Relaxed structures: Fm-3m HoS(100) on P-43n Ag3PO4(100)

5 cells of HoS(100) on 2 of Ag3PO4(100), with [031] along [011]; the film is strained by −2.0% and −2.0% in the plane and +0.5% along its normal. The learned potential PET-MAD placed the film on the substrate, for up to three pairs of terminations. DFT then relaxed up to 6 Å on each side of the interface, with the rest of the substrate held and the rest of the film rigid, and the same atoms of each slab alone.

The interface (48 Ag, 25 Ho, 64 O, 16 P and 25 S atoms), relaxed in r2SCAN+rVV10:
178
Lattice="5.9819 5.9819 0 -5.9819 5.9819 0 0 0 50.4" pbc="T T F"
Ag 2.973 5.968 6.686
O 2.196 4.005 6.785
O 3.768 7.925 6.785
O -1.957 8.131 6.838
O 1.956 9.794 6.853
P -2.924 8.977 7.642
Ag -0.109 1.555 7.737
Ag 0.108 4.348 7.738
P 2.922 8.937 7.652
Ag 0.008 7.542 7.77
Ag -0.008 10.333 7.776
O 2.02 2.115 8.421
O -2.009 3.834 8.419
O 2.102 8.078 8.687
O -2.098 9.849 8.667
Ag -2.992 5.967 9.125
Ag 2.988 5.973 9.504
O -5.035 5.12 9.89
O 0.894 5.075 9.885
O -0.945 6.817 9.879
O 5.089 6.862 9.878
Ag -1.587 3.006 10.669
Ag 1.495 2.955 10.669
P -0.037 5.946 10.775
P -5.951 5.995 10.776
Ag -1.566 8.964 10.759
Ag 1.465 8.961 10.773
O 0.899 0.947 11.659
O -0.907 5.017 11.66
O 0.841 6.855 11.672
O -0.846 11.071 11.675
Ag -2.991 5.982 12.272
Ag 2.991 5.982 12.272
O -2.097 2.097 12.874
O -3.885 3.885 12.874
O 2.097 3.885 12.874
O -2.097 8.079 12.874
Ag 0 1.496 13.768
P -2.991 2.991 13.768
P 2.991 2.991 13.768
Ag 0 4.486 13.768
Ag 0 7.477 13.768
Ag 0 10.468 13.768
O 2.097 2.097 14.662
O -2.097 3.885 14.662
O 3.885 3.885 14.662
O 2.097 8.079 14.662
Ag -2.991 5.982 15.263
Ag 2.991 5.982 15.263
O -0.893 0.893 15.865
O -5.088 5.088 15.865
O 0.894 5.088 15.865
O -0.894 6.875 15.865
P 0 0 16.759
Ag -1.496 2.991 16.759
Ag 1.496 2.991 16.759
P 0 5.982 16.759
Ag -1.496 8.973 16.759
Ag 1.496 8.973 16.759
O 0.893 0.893 17.652
O -0.894 5.088 17.652
O 5.088 5.088 17.652
O 0.894 6.875 17.652
Ag -2.991 5.982 18.254
Ag 2.991 5.982 18.254
O -2.097 2.097 18.856
O -3.885 3.885 18.856
O 2.097 3.885 18.856
O -2.097 8.079 18.856
Ag 0 1.496 19.75
P -2.991 2.991 19.75
P 2.991 2.991 19.75
Ag 0 4.486 19.75
Ag 0 7.477 19.75
Ag 0 10.468 19.75
O 2.097 2.097 20.643
O -2.097 3.885 20.643
O 3.885 3.885 20.643
O 2.097 8.079 20.643
Ag -2.991 5.982 21.245
Ag 2.991 5.982 21.245
O -0.893 0.893 21.847
O -5.088 5.088 21.847
O 0.894 5.088 21.847
O -0.894 6.875 21.847
P 0 0 22.741
Ag -1.496 2.991 22.741
Ag 1.496 2.991 22.741
P 0 5.982 22.741
Ag -1.496 8.973 22.741
Ag 1.496 8.973 22.741
O 0.893 0.893 23.634
O -0.894 5.088 23.634
O 5.088 5.088 23.634
O 0.894 6.875 23.634
Ag -2.991 5.982 24.236
Ag 2.991 5.982 24.236
O 2.128 9.816 24.726
O -1.939 2.126 24.872
O 2.111 3.855 24.867
O -2.057 8.07 25.012
P -2.926 3.019 25.662
Ag -0.031 4.314 25.709
P 2.979 3.007 25.834
Ag -0.021 7.661 25.787
Ag 0.031 10.587 25.853
Ag -0.01 1.407 25.958
O 2.125 8.017 26.464
O -2.181 3.998 26.587
O 2.041 2.16 26.722
O 3.836 3.945 26.729
Ag 2.829 5.901 26.971
Ag -3.678 5.817 27.147
O 0.416 5.759 27.581
O 4.404 7.345 28.005
Ag 1.286 9.305 28.047
P 0.45 5.381 29.028
Ag -1.019 10.029 28.985
Ag 1.665 1.986 29.112
O 1.454 4.268 29.446
Ag -1.764 7.458 29.435
P 4.085 7.474 29.441
O -0.935 4.984 29.592
Ag -4.449 5.413 29.725
O 2.986 8.523 29.848
O 1.06 6.561 29.895
O 3.879 6.062 30.129
O -0.681 2.019 30.291
Ho 0.869 8.416 31.008
Ho -1.521 3.83 31.309
Ho 2.225 5.122 31.338
Ho -0.405 0.407 31.88
S -3.931 4.926 32.278
Ho -2.717 7.443 32.281
S -0.3 6.179 32.439
S -1.427 9.851 32.35
S 0.916 2.838 32.455
S 3.115 7.483 32.57
S 5.666 6.251 34.979
Ho 0.904 2.654 35.115
S -1.513 3.853 35.107
Ho -3.906 5.064 35.061
S 2.084 5.051 35.13
Ho -0.334 6.249 35.102
S -2.703 7.439 35.057
S 0.879 8.64 35.138
Ho -1.51 9.824 35.076
Ho 3.271 7.448 35.168
S 0.885 2.659 37.874
Ho -1.508 3.856 37.874
S -3.9 5.052 37.874
Ho 2.081 5.052 37.874
S -0.311 6.248 37.874
Ho 5.671 6.248 37.874
Ho -2.704 7.445 37.874
S 3.278 7.445 37.874
Ho 0.885 8.641 37.874
S -1.508 9.838 37.874
S -1.508 3.855 40.59
S 2.082 5.051 40.59
S 5.671 6.247 40.59
S -2.704 7.444 40.59
S 0.885 8.64 40.59
Ho 0.885 2.659 40.684
Ho -3.901 5.051 40.684
Ho -0.312 6.248 40.684
Ho 3.277 7.444 40.684
Ho -1.508 9.837 40.684
Ho -1.507 3.855 43.235
Ho 2.082 5.051 43.235
Ho 5.671 6.248 43.235
Ho -2.703 7.444 43.235
Ho 0.886 8.64 43.235
S 0.886 2.658 43.589
S -3.9 5.051 43.589
S -0.311 6.247 43.589
S 3.279 7.444 43.589
S -1.507 9.837 43.589

The strained slab of Fm-3m HoS(100) alone (25 Ho and 25 S atoms), relaxed in r2SCAN+rVV10:
50
Lattice="5.9819 5.9819 0 -5.9819 5.9819 0 0 0 25.6" pbc="T T F"
S 0.948 2.627 7.142
S -3.837 5.02 7.142
S -0.248 6.217 7.142
S 3.341 7.413 7.142
S -1.445 9.806 7.142
Ho -1.445 3.824 7.52
Ho 2.145 5.02 7.52
Ho 5.734 6.216 7.52
Ho -2.641 7.413 7.52
Ho 0.948 8.609 7.52
Ho 0.948 2.627 10
Ho -3.837 5.02 10
Ho -0.248 6.217 10
Ho 3.341 7.413 10
Ho -1.445 9.806 10
S -1.445 3.824 10.126
S 2.144 5.02 10.126
S 5.734 6.216 10.126
S -2.641 7.413 10.126
S 0.948 8.609 10.126
S 0.948 2.628 12.803
Ho -1.445 3.824 12.803
S -3.837 5.02 12.803
Ho 2.145 5.02 12.803
S -0.248 6.217 12.803
Ho 5.734 6.217 12.803
Ho -2.641 7.413 12.803
S 3.341 7.413 12.803
Ho 0.948 8.61 12.803
S -1.445 9.806 12.803
S -1.444 3.823 15.519
S 2.145 5.019 15.519
S 5.734 6.216 15.519
S -2.641 7.412 15.519
S 0.948 8.609 15.519
Ho 0.948 2.627 15.613
Ho -3.838 5.02 15.613
Ho -0.249 6.216 15.613
Ho 3.341 7.412 15.613
Ho -1.445 9.805 15.613
Ho -1.444 3.823 18.164
Ho 2.145 5.019 18.164
Ho 5.734 6.216 18.164
Ho -2.64 7.412 18.164
Ho 0.949 8.609 18.164
S 0.949 2.627 18.518
S -3.837 5.019 18.518
S -0.247 6.216 18.518
S 3.342 7.412 18.518
S -1.444 9.805 18.518
